Relaxed crystal structures

LiMg2Ga2 (P4/mbm), relaxed in r2SCAN:
{"group": "P4/mbm", "cell": {"a": 7.575, "c": 3.374}, "sites": [["Mg", "4g", 0.1779, 0.6779, 0], ["Li", "2b", 0, 0, 0.5], ["Ga", "4h", 0.3784, 0.8784, 0.5]]}

Mg3Hg2 (P4/mbm), relaxed in PBE:
{"group": "P4/mbm", "cell": {"a": 7.78, "c": 3.72}, "sites": [["Mg", "4g", 0.1541, 0.6541, 0], ["Mg", "2b", 0, 0, 0.5], ["Hg", "4h", 0.3531, 0.8531, 0.5]]}

LiMg2Hg2 (P4/mbm), relaxed in r2SCAN:
{"group": "P4/mbm", "cell": {"a": 7.889, "c": 3.418}, "sites": [["Mg", "4g", 0.1525, 0.6525, 0], ["Li", "2b", 0, 0, 0.5], ["Hg", "4h", 0.3522, 0.8522, 0.5]]}

Mg3Cd2 (P4/mbm), relaxed in r2SCAN:
{"group": "P4/mbm", "cell": {"a": 8.153, "c": 3.326}, "sites": [["Mg", "4g", 0.1726, 0.6726, 0], ["Mg", "2b", 0, 0, 0.5], ["Cd", "4h", 0.373, 0.873, 0.5]]}

CaMg2Cd2 (P4/mbm), relaxed in r2SCAN:
{"group": "P4/mbm", "cell": {"a": 8.462, "c": 3.412}, "sites": [["Mg", "4g", 0.1692, 0.6692, 0], ["Ca", "2b", 0, 0, 0.5], ["Cd", "4h", 0.3728, 0.8728, 0.5]]}

Mg3Au2 (P4/mbm), relaxed in r2SCAN:
{"group": "P4/mbm", "cell": {"a": 7.427, "c": 3.456}, "sites": [["Mg", "4g", 0.1547, 0.6547, 0], ["Mg", "2b", 0, 0, 0.5], ["Au", "4h", 0.3569, 0.8569, 0.5]]}

Li2MgIn2 (P4/mbm), relaxed in r2SCAN:
{"group": "P4/mbm", "cell": {"a": 7.921, "c": 3.333}, "sites": [["Li", "4g", 0.1679, 0.6679, 0], ["Mg", "2b", 0, 0, 0.5], ["In", "4h", 0.3673, 0.8673, 0.5]]}
